Relaxed structures from a DFT study of an O vacancy in a stack of monoclinic HfO2(010) between Mo(110) electrodes with 5.6 more O per nm²

They can include metastable forms and reference structures, such as a clean host or a free molecule. Learned potentials proposed many of the starting structures, and made any amorphous part.

A periodic cell (Hf56Mo75O123), relaxed in HSE06:
254
Lattice="10.59 0 0 -1.6816 10.0883 0 -0.1836 -0.7258 30.254" pbc="T T T"
Mo 2.357 4.39 0.01
Mo 7.864 5.648 0.038
Mo 7.578 0.49 0.12
Mo 4.956 2.489 0.078
Mo 7.626 3.087 0.105
Mo -0.219 3.834 0.147
Mo -0.063 6.474 0.1
Mo 8.097 8.343 0.101
Mo 0.161 9.131 0.141
Mo 6.166 1.389 2.141
Mo 3.741 3.441 2.147
Mo 3.992 6.123 2.127
Mo 4.213 8.791 2.122
Mo 0.767 0.052 2.17
Mo 3.465 0.719 2.172
Mo 8.951 2.092 2.247
Mo 1.009 2.71 2.178
Mo 6.444 4.103 2.247
Mo 9.129 4.776 2.244
Mo 1.29 5.452 2.221
Mo 6.654 6.776 2.223
Mo -1.183 7.415 2.225
Mo 1.516 8.103 2.214
Mo 6.981 9.491 2.151
Mo 7.406 0.412 4.384
Mo 10.1 1.076 4.385
Mo 2.245 1.755 4.383
Mo 4.943 2.416 4.367
Mo 7.652 3.105 4.371
Mo -0.198 3.773 4.428
Mo 2.517 4.462 4.366
Mo 5.187 5.11 4.396
Mo 7.924 5.78 4.42
Mo 0.044 6.453 4.426
Mo 2.766 7.142 4.399
Mo 5.472 7.799 4.38
Mo 8.192 8.483 4.425
Mo 0.298 9.137 4.415
Mo 3.023 9.816 4.354
Mo 6.198 1.395 6.497
Mo 1.063 2.771 6.526
Mo 6.405 4.101 6.541
Mo 0.768 0.036 6.646
Mo 3.497 0.746 6.591
Mo 8.913 2.065 6.59
Mo 3.729 3.446 6.627
Mo 9.166 4.772 6.593
Mo 3.975 6.136 6.641
Mo 6.678 6.8 6.602
Mo 1.527 8.163 6.599
Mo 4.241 8.828 6.596
Mo 6.956 9.461 6.603
Mo 1.276 5.483 6.665
Mo -1.198 7.424 6.664
Mo 10.173 1.296 8.642
Mo 7.596 2.966 8.639
Mo 3.061 9.867 8.618
Mo 2.248 1.744 8.741
Mo 5.044 2.394 8.698
Mo 7.876 5.655 8.687
Mo 0.219 9.173 8.704
Mo 7.376 0.401 8.806
Mo -0.184 3.868 8.805
Mo 2.454 4.278 8.801
Mo 5.284 5.127 8.779
Mo 0.104 6.505 8.798
Mo 2.732 7.251 8.849
Mo 5.439 7.825 8.809
Mo 8.005 8.452 8.914
O 9.25 0.115 9.938
O 3.561 5.469 10.028
O 9.459 5.44 10.116
O -0.238 2.513 10.523
O 2.41 2.877 10.537
O 6.598 5.357 10.541
O 4.063 7.927 10.54
O -1.133 8.193 10.493
O 2.205 0.197 10.601
O 7.79 2.979 10.649
O 1.34 7.187 10.616
O 6.767 7.913 10.563
O 5.023 2.812 10.683
O 6.99 0.404 10.978
Hf 3.674 1.458 11.403
Hf 8.158 6.568 11.41
Hf 8.784 1.429 11.486
Hf 2.907 6.506 11.67
Hf 6.381 3.776 11.843
Hf 0.982 3.441 11.895
Hf 0.284 8.685 11.9
Hf 5.486 8.764 11.952
O 2.604 4.729 12.588
O 2.08 9.779 12.601
O 8.885 -0.272 12.69
O 8.036 4.89 12.673
O -0.423 2.269 13.039
O -1.156 7.352 12.98
O 2.225 2.235 13.051
O 4.832 2.31 13.094
O 7.522 2.425 13.12
O 6.771 7.345 13.124
O 4.116 7.425 13.101
O 1.503 7.371 13.173
O 0.071 4.752 13.302
O 5.307 4.817 13.337
O 0.989 -0.305 13.405
O 6.39 -0.292 13.696
Hf 8.996 3.748 14.007
Hf 3.619 3.74 14.071
Hf 8.159 8.725 14.07
Hf 2.891 8.783 14.183
Hf 6.136 1.558 14.402
Hf 0.958 1.389 14.537
Hf 0.16 6.463 14.498
Hf 5.479 6.457 14.53
O 3.695 5.448 15.199
O 9.819 0.338 15.284
O 9.051 5.355 15.25
O 4.713 0.357 15.419
O 2.385 2.8 15.575
O 1.607 7.878 15.647
O 7.595 2.382 15.71
O -0.25 2.815 15.693
O 4.997 2.888 15.681
O -1.045 7.804 15.651
O 4.263 7.831 15.748
O 6.88 7.845 15.658
O 1.941 0.352 16.006
O 1.086 5.411 16.008
O 6.405 5.351 16.002
Hf 3.614 1.447 16.736
Hf 8.133 6.422 16.689
Hf 2.79 6.454 16.711
Hf 9.072 1.47 16.805
Hf 1.068 3.708 17.141
Hf 0.214 8.716 17.137
Hf 6.34 3.642 17.165
Hf 5.513 8.492 17.26
O 8.78 -0.32 17.747
O 2.798 4.724 17.817
O 8.098 4.673 17.787
O 3.557 -0.284 17.889
O -0.334 2.322 18.218
O 4.931 2.279 18.198
O -1.232 7.349 18.183
O 2.273 2.308 18.274
O 7.603 2.263 18.299
O 1.427 7.34 18.274
O 4.081 7.284 18.251
O 6.727 7.266 18.307
O 6.238 -0.313 18.52
O 0.9 -0.281 18.574
O 0.14 4.747 18.636
O 5.448 4.706 18.656
Hf 3.71 3.669 19.33
Hf 9.003 3.698 19.346
Hf 2.844 8.726 19.315
Hf 8.156 8.728 19.318
Hf 1.012 1.406 19.766
Hf 6.306 1.392 19.755
Hf 5.436 6.41 19.823
Hf 0.156 6.461 19.764
O 4.593 0.338 20.438
O 9.852 0.37 20.396
O 3.716 5.386 20.444
O 8.997 5.432 20.404
O 2.443 2.78 20.799
O 7.729 2.796 20.794
O 1.58 7.846 20.79
O 6.873 7.84 20.785
O -1.076 7.869 20.849
O -0.207 2.795 20.86
O 5.09 2.777 20.858
O 4.228 7.829 20.894
O 1.932 0.342 21.223
O 7.232 0.337 21.209
O 1.067 5.405 21.241
O 6.372 5.395 21.263
Hf 3.654 1.399 21.93
Hf 8.947 1.421 21.929
Hf 8.09 6.477 21.935
Hf 2.788 6.469 21.952
Hf 1.073 3.658 22.364
Hf 6.364 3.659 22.358
Hf 0.228 8.715 22.368
Hf 5.505 8.718 22.375
O 8.933 -0.311 23.028
O 2.794 4.723 23.016
O 8.099 4.725 22.99
O 3.63 -0.317 23.057
O -0.35 2.283 23.383
O 4.931 2.281 23.377
O 7.583 2.276 23.425
O 1.433 7.327 23.439
O 4.071 7.348 23.436
O 6.725 7.33 23.442
O -1.207 7.356 23.384
O 2.292 2.275 23.472
O 6.256 -0.301 23.819
O 0.164 4.727 23.821
O 5.447 4.718 23.832
O 1.026 -0.305 23.857
Hf 3.711 3.669 24.511
Hf 9.018 3.693 24.494
Hf 8.198 8.753 24.511
Hf 2.883 8.757 24.573
Hf 6.28 1.434 24.949
Hf 1.053 1.39 25.036
Hf 0.178 6.429 24.953
Hf 5.466 6.435 24.967
O 3.748 5.357 25.645
O 9.031 5.423 25.598
O 9.971 0.317 25.704
O 4.63 0.352 25.755
O 7.692 2.856 25.898
O 1.61 7.786 25.937
O 6.94 7.861 25.928
O -0.254 2.801 26.024
O 5.086 2.813 26.027
O 2.404 2.85 25.986
O -1.004 7.851 26.099
O 4.265 7.767 26.186
O 7.314 0.32 26.271
O 6.419 5.464 26.423
O 2.103 0.349 26.493
O 1.047 5.395 26.459
Hf 8.879 1.506 27.072
Hf 3.679 1.675 27.194
Hf 2.798 6.347 27.162
Hf 8.167 6.508 27.166
Hf 5.685 8.75 27.417
Hf 0.322 8.641 27.492
Hf 6.42 3.745 27.563
Hf 0.842 3.631 27.667
O 7.4 2.192 28.332
O 8.066 4.841 28.255
O 8.692 -0.101 28.406
O -0.464 2.192 28.541
O 2.162 2.356 28.528
O 4.723 3.049 28.521
O 6.804 7.38 28.502
O 2.017 7.789 28.455
O 2.15 4.941 28.569
O -0.868 7.217 28.652
O 3.913 0.477 28.883
O 4.222 6.052 28.865
O 1.108 -0.266 28.956
O 4.502 8.787 29.07
Mo 9.915 0.394 30.081
Mo 2.125 1.023 30.222
Mo 5.007 4.462 30.193
Mo 2.491 6.347 30.184
Mo 5.402 7.063 30.2
Mo 2.654 8.989 30.209

A periodic cell (Hf56Mo75O123, net moment 1 μB), relaxed in HSE06:
254
Lattice="10.59 0 0 -1.6816 10.0883 0 -0.1836 -0.7258 30.254" pbc="T T T"
Mo 2.348 4.388 0.002
Mo 7.85 5.655 0.036
Mo 7.578 0.498 0.121
Mo 4.957 2.494 0.08
Mo 7.627 3.091 0.11
Mo -0.07 6.479 0.099
Mo 8.092 8.341 0.097
Mo 0.16 9.133 0.146
Mo -0.199 3.841 0.151
Mo 3.743 3.443 2.145
Mo 3.99 6.124 2.133
Mo 4.212 8.794 2.121
Mo 0.766 0.054 2.173
Mo 3.467 0.722 2.178
Mo 6.165 1.39 2.15
Mo 8.95 2.096 2.249
Mo 1.007 2.717 2.192
Mo 9.128 4.78 2.248
Mo 1.289 5.456 2.232
Mo 6.651 6.783 2.232
Mo -1.185 7.419 2.231
Mo 1.515 8.103 2.218
Mo 6.98 9.497 2.155
Mo 6.447 4.105 2.253
Mo 7.403 0.415 4.388
Mo 10.096 1.077 4.395
Mo 2.244 1.76 4.387
Mo 4.94 2.424 4.37
Mo 7.655 3.11 4.38
Mo -0.206 3.77 4.432
Mo 2.508 4.471 4.383
Mo 5.184 5.109 4.403
Mo 7.923 5.783 4.431
Mo 0.041 6.452 4.434
Mo 2.77 7.152 4.4
Mo 5.471 7.801 4.389
Mo 8.191 8.481 4.432
Mo 0.295 9.136 4.421
Mo 3.018 9.816 4.361
Mo 6.2 1.393 6.503
Mo 1.063 2.77 6.532
Mo 3.501 0.754 6.585
Mo 8.911 2.07 6.601
Mo 3.731 3.446 6.633
Mo 6.402 4.099 6.552
Mo 9.174 4.783 6.618
Mo 6.671 6.79 6.609
Mo 1.517 8.146 6.617
Mo 4.237 8.828 6.606
Mo 6.954 9.456 6.615
Mo 0.766 0.042 6.651
Mo 1.279 5.467 6.651
Mo 3.971 6.136 6.656
Mo -1.201 7.431 6.676
Mo 10.176 1.304 8.649
Mo 3.052 9.858 8.613
Mo 5.035 2.39 8.704
Mo 7.581 2.955 8.663
Mo 7.861 5.635 8.707
Mo 0.248 9.201 8.707
Mo 7.392 0.401 8.815
Mo 2.243 1.756 8.753
Mo -0.199 3.904 8.828
Mo 2.435 4.302 8.797
Mo 5.273 5.108 8.803
Mo 5.459 7.805 8.825
Mo 0.083 6.558 8.915
Mo 2.7 7.25 8.871
Mo 7.988 8.444 8.89
O 9.293 0.093 9.945
O 3.558 5.462 10.032
O 9.431 5.421 10.161
O -0.936 8.131 10.221
O -0.25 2.527 10.522
O 2.39 2.9 10.534
O 4.081 7.904 10.531
O 2.158 0.235 10.619
O 6.549 5.297 10.574
O 1.374 7.124 10.641
O 6.805 7.878 10.574
O 4.998 2.787 10.69
O 7.763 2.961 10.662
O 7.012 0.379 10.943
Hf 8.791 1.422 11.493
Hf 3.641 1.469 11.453
Hf 8.084 6.455 11.47
Hf 2.937 6.462 11.706
Hf 0.967 3.437 11.926
Hf 6.347 3.681 11.917
Hf 0.31 8.676 11.878
Hf 5.489 8.751 11.954
O 2.076 9.737 12.533
O 2.605 4.7 12.615
O 8.891 -0.294 12.671
O 7.983 4.829 12.719
O -1.166 7.366 12.876
O 2.245 2.213 13.044
O -0.416 2.254 13.042
O 4.887 2.289 13.126
O 7.538 2.339 13.119
O 6.771 7.319 13.116
O 4.125 7.407 13.095
O 1.501 7.361 13.169
O 0.057 4.743 13.307
O 5.291 4.822 13.334
O -0.665 9.763 13.392
O 6.354 -0.305 13.634
Hf 3.653 3.716 14.099
Hf 8.975 3.694 14.078
Hf 8.167 8.714 14.058
Hf 2.885 8.774 14.172
Hf 0.968 1.369 14.55
Hf 6.215 1.496 14.506
Hf 0.16 6.437 14.506
Hf 5.475 6.467 14.553
O 9.825 0.34 15.242
O 3.711 5.431 15.221
O 9.043 5.376 15.24
O 4.607 0.376 15.327
O 7.682 2.641 15.626
O 2.398 2.791 15.573
O -1.041 7.812 15.625
O 1.605 7.869 15.646
O 6.892 7.854 15.625
O -0.236 2.802 15.677
O 5.031 2.856 15.708
O 4.256 7.847 15.719
O 1.911 0.357 16.043
O 1.087 5.404 15.999
O 6.397 5.375 16.012
Hf 3.617 1.443 16.747
Hf 8.118 6.448 16.692
Hf 2.801 6.466 16.718
Hf 8.993 1.438 16.751
Hf 1.055 3.692 17.137
Hf 0.219 8.708 17.139
Hf 6.343 3.671 17.169
Hf 5.524 8.638 17.199
O 8.874 -0.315 17.794
O 2.787 4.726 17.814
O 8.087 4.712 17.807
O 3.592 -0.298 17.859
O -0.367 2.3 18.199
O 4.915 2.295 18.215
O -1.22 7.348 18.172
O 4.083 7.329 18.223
O 2.262 2.308 18.271
O 7.574 2.278 18.268
O 1.433 7.335 18.279
O 6.726 7.321 18.279
O 0.957 -0.308 18.625
O 6.258 -0.3 18.582
O 0.14 4.737 18.632
O 5.436 4.731 18.65
Hf 3.7 3.689 19.327
Hf 9 3.692 19.321
Hf 2.853 8.729 19.316
Hf 8.161 8.729 19.311
Hf 0.998 1.407 19.757
Hf 6.294 1.411 19.754
Hf 0.157 6.458 19.76
Hf 5.44 6.453 19.78
O 4.576 0.356 20.436
O 9.852 0.37 20.409
O 3.712 5.415 20.429
O 9.003 5.426 20.403
O 2.432 2.792 20.797
O 7.721 2.804 20.779
O 1.582 7.853 20.794
O 6.875 7.854 20.784
O -0.218 2.802 20.862
O 5.076 2.798 20.867
O 4.229 7.845 20.894
O -1.067 7.854 20.862
O 1.92 0.36 21.243
O 7.218 0.359 21.229
O 1.07 5.41 21.241
O 6.365 5.415 21.244
Hf 3.646 1.41 21.923
Hf 8.941 1.429 21.918
Hf 2.791 6.475 21.941
Hf 8.089 6.479 21.917
Hf 6.356 3.68 22.343
Hf 1.067 3.662 22.355
Hf 0.226 8.72 22.361
Hf 5.504 8.729 22.367
O 8.929 -0.301 23.032
O 2.793 4.728 23.013
O 8.093 4.736 22.987
O 3.629 -0.307 23.058
O -0.356 2.286 23.388
O 4.924 2.29 23.383
O 7.575 2.293 23.425
O 1.43 7.335 23.444
O 6.722 7.34 23.445
O -1.213 7.36 23.393
O 4.067 7.355 23.438
O 2.284 2.286 23.481
O 6.255 -0.299 23.83
O 0.158 4.731 23.822
O 5.439 4.728 23.831
O 1.023 -0.305 23.866
Hf 3.703 3.676 24.503
Hf 9.008 3.697 24.484
Hf 8.19 8.758 24.501
Hf 2.874 8.765 24.563
Hf 6.274 1.444 24.939
Hf 0.169 6.435 24.944
Hf 1.041 1.394 25.028
Hf 5.459 6.446 24.958
O 3.742 5.362 25.647
O 9.022 5.426 25.599
O 9.962 0.321 25.708
O 4.621 0.361 25.757
O 7.685 2.862 25.902
O 1.605 7.793 25.942
O 6.933 7.869 25.931
O -0.263 2.806 26.025
O 5.079 2.82 26.031
O 2.394 2.857 25.996
O -1.012 7.851 26.112
O 4.26 7.769 26.195
O 7.303 0.333 26.282
O 6.411 5.472 26.426
O 2.097 0.353 26.499
O 1.038 5.405 26.464
Hf 8.874 1.513 27.071
Hf 3.674 1.678 27.185
Hf 2.793 6.352 27.156
Hf 8.156 6.509 27.157
Hf 5.68 8.758 27.412
Hf 0.315 8.642 27.485
Hf 6.412 3.748 27.555
Hf 0.844 3.631 27.652
O 7.4 2.205 28.343
O 8.058 4.847 28.262
O 8.686 -0.093 28.413
O -0.464 2.197 28.544
O 2.156 2.356 28.535
O 4.72 3.053 28.53
O 6.8 7.39 28.507
O 2.011 7.79 28.465
O 2.156 4.937 28.567
O -0.877 7.218 28.675
O 3.906 0.487 28.892
O 4.218 6.056 28.877
O 1.109 -0.268 28.959
O 4.502 8.791 29.077
Mo 9.917 0.401 30.083
Mo 2.136 1.016 30.216
Mo 5.012 4.475 30.195
Mo 2.471 6.356 30.181
Mo 5.395 7.071 30.204
Mo 2.652 8.996 30.213
